Relaxed point defects in NdOsSi3 (I4mm)

Each is one defect in a periodic cell, named by the atoms that it adds and removes. Nearby atoms may have rearranged, and its site needn't be the most stable one. Unless it was free, the lattice is the bulk crystal's, which may come from another functional.

One interstitial H atom (HNd2Os2Si6), relaxed in r2SCAN with the lattice free:
11
Lattice="2.1472 -2.0971 -5.0023 0.0064 0.0492 -10.023 4.2899 4.3308 -20.0701" pbc="T T T"
Nd 6.388 2.21 -25.018
Si 4.287 4.244 -24.24
Si 4.281 2.092 -22.653
Si 2.15 2.152 -19.299
Si 4.222 2.147 -17.691
Nd 2.193 2.176 -15.018
Si 2.19 0.05 -12.726
Os 2.15 -2.057 -11.591
Os 2.14 2.142 -11.618
H 2.139 -0.826 -10.463
Si 2.148 -0.13 -7.633
